Relaxed structures: AlP0.75Sb0.25/In0.125Ga0.875P on AlAs0.0625P0.9375(110)

Each layer is strained to the substrate's lattice, and an alloy is one quasirandom cell.

Bulk AlP0.75Sb0.25, strained in its (110) plane (16 Al, 12 P and 4 Sb atoms), relaxed in r2SCAN+rVV10:
32
Lattice="7.7442 0 0 0 10.952 0 0 0 8.1259" pbc="T T T"
Al 0.023 0.021 1.046
P 1.915 4.042 1.084
P 5.829 4.058 1.115
P 1.908 9.595 1.088
P 5.838 9.599 1.087
Al 0.01 5.411 1.187
Al 3.862 5.383 1.164
Al 3.855 10.856 1.174
Al 5.815 2.568 2.927
P 0.026 1.302 3.026
P 3.841 1.32 3.02
Al 1.92 2.687 3.036
P 0.02 6.879 3.012
P 3.85 6.875 3.013
Al 1.916 8.239 3.022
Al 5.826 8.209 3.043
Al 0.137 5.536 4.905
Al 3.72 5.505 4.922
Al 3.875 10.892 4.909
Al 0 0.052 5.049
P 1.908 4.032 5.005
Sb 5.819 4.04 5.037
P 1.91 9.607 4.998
P 5.837 9.604 4.998
P 0.039 1.305 7.136
Sb 3.854 1.303 7.124
Al 1.809 2.863 7.113
Sb 0.017 6.844 7.136
Sb 3.852 6.842 7.133
Al 1.937 8.522 7.119
Al 5.805 8.488 7.102
Al 5.959 2.755 7.283

Bulk In0.125Ga0.875P, strained in its (110) plane (14 Ga, 2 In and 16 P atoms), relaxed in r2SCAN+rVV10:
32
Lattice="7.7442 0 0 0 10.952 0 0 0 7.7806" pbc="T T T"
P 5.807 4.106 0.972
Ga 3.889 5.5 0.988
Ga 7.726 5.503 0.988
P 2.029 9.496 0.973
P 5.72 9.473 0.982
Ga 3.891 10.921 0.99
In 7.733 10.933 0.993
P 1.936 4.191 1.066
P 3.873 1.366 2.918
Ga 1.955 2.772 2.935
Ga 5.791 2.765 2.933
P 3.886 6.842 2.932
P 7.731 6.867 2.918
Ga 1.953 8.192 2.934
Ga 5.793 8.191 2.932
P 0.003 1.456 3.011
P 1.945 4.215 4.773
Ga 3.888 5.502 4.849
Ga 7.724 5.506 4.848
P 5.808 9.556 4.846
Ga 3.888 10.928 4.848
Ga 7.727 10.933 4.842
P 5.792 4.129 4.864
P 1.935 9.58 4.861
P 7.649 1.367 6.712
P 3.963 1.279 6.812
In 1.956 2.764 6.796
Ga 5.786 2.759 6.793
P 0 6.844 6.807
P 3.873 6.82 6.795
Ga 1.953 8.192 6.792
Ga 5.792 8.188 6.789

A superlattice of the two layers (32 Al, 28 Ga, 4 In, 56 P and 8 Sb atoms), relaxed in r2SCAN:
128
Lattice="7.7442 0 0 0 10.952 0 0 0 31.8131" pbc="T T T"
P 5.804 4.104 0.982
Al 7.729 5.495 1.023
P 1.937 9.559 0.987
Al 3.88 10.884 0.983
Al 3.886 5.51 1.056
P 5.804 9.52 1.071
Al 7.733 10.876 1.054
P 1.938 4.194 1.186
Al 5.812 2.6 2.807
P 3.841 1.323 2.877
P 0.016 6.909 2.917
P 0.026 1.315 2.962
Al 1.928 2.717 3.022
P 3.853 6.907 2.976
Al 1.926 8.276 2.975
Al 5.817 8.226 3.057
Al 0.134 5.55 4.808
Al 3.874 10.932 4.813
Sb 5.82 4.043 4.944
Al 3.716 5.503 4.852
P 1.908 9.649 4.942
Al 7.742 0.096 4.998
P 1.9 4.043 4.987
P 5.836 9.651 4.969
Sb 3.852 1.328 7.047
Sb 0.015 6.865 7.048
P 0.036 1.336 7.079
Al 1.806 2.886 7.079
Sb 3.854 6.859 7.053
Al 1.94 8.54 7.052
Al 5.802 8.51 7.051
Al 5.955 2.783 7.213
Al 0.02 0.037 9.091
P 1.907 9.616 9.148
P 1.915 4.074 9.155
P 5.828 4.085 9.176
Al 0.008 5.443 9.243
Al 3.862 5.412 9.217
P 5.834 9.623 9.151
Al 3.853 10.882 9.23
Al 5.814 2.594 10.994
P 0.024 1.322 11.057
P 3.841 1.337 11.092
Al 1.919 2.704 11.088
P 0.018 6.901 11.083
P 3.85 6.911 11.058
Al 5.827 8.234 11.101
Al 1.914 8.266 11.089
Al 3.718 5.526 12.946
P 1.911 4.067 13.033
Al 0.132 5.563 12.988
Al 3.873 10.911 12.994
Al 7.743 0.067 13.063
Sb 5.809 4.066 13.11
P 1.911 9.621 13.077
P 5.833 9.62 13.056
P 0.038 1.411 15.051
Al 1.83 2.909 15.13
Al 5.777 8.479 15.146
Sb 3.852 1.312 15.236
Sb 3.848 6.815 15.179
Sb 0.023 6.878 15.236
Al 1.968 8.53 15.209
Al 5.94 2.79 15.368
In 0.012 0.085 17.219
P 1.907 4.047 17.23
P 5.739 9.554 17.248
Ga 3.864 5.372 17.34
P 2.004 9.544 17.328
P 5.837 4.061 17.356
Ga 0.01 5.426 17.401
Ga 3.861 10.909 17.44
Ga 1.948 2.733 19.201
P 3.882 6.811 19.214
Ga 1.941 8.159 19.234
Ga 5.804 8.171 19.165
P 3.876 1.367 19.312
P 7.743 1.433 19.326
Ga 5.798 2.738 19.306
P 7.736 6.838 19.264
P 1.948 4.203 21.036
P 5.804 9.507 21.127
Ga 7.726 10.885 21.14
P 5.791 4.122 21.208
Ga 3.889 5.501 21.161
Ga 7.725 5.488 21.19
P 1.94 9.541 21.173
Ga 3.89 10.891 21.192
P 7.65 1.332 23.016
P 3.964 1.253 23.141
In 1.956 2.744 23.074
Ga 5.788 2.73 23.116
P 0.004 6.822 23.141
P 3.871 6.797 23.121
Ga 1.953 8.169 23.113
Ga 5.795 8.161 23.095
P 5.811 4.078 25.071
Ga 3.889 5.469 25.091
Ga 7.73 5.474 25.09
P 5.725 9.449 25.076
P 2.03 9.475 25.073
Ga 3.893 10.895 25.093
In 7.737 10.92 25.106
P 1.936 4.154 25.152
P 3.874 1.346 27.008
Ga 5.793 2.741 27.028
Ga 1.958 2.751 27.042
P 3.887 6.808 27.04
P 7.735 6.841 27.011
Ga 1.956 8.166 27.029
Ga 5.796 8.165 27.032
P 0.005 1.433 27.143
P 1.945 4.177 28.904
Ga 7.729 5.48 28.931
P 5.811 9.539 28.948
P 1.937 9.562 28.946
Ga 3.889 10.909 28.924
P 5.803 4.101 28.951
Ga 3.891 5.48 28.972
Ga 7.731 10.916 28.989
P 3.969 1.271 30.871
P 7.646 1.27 30.944
In 1.935 2.725 30.944
Ga 5.808 2.724 30.864
P 3.875 6.833 30.905
P 7.743 6.822 30.877
Ga 1.934 8.184 30.874
Ga 5.811 8.193 30.906
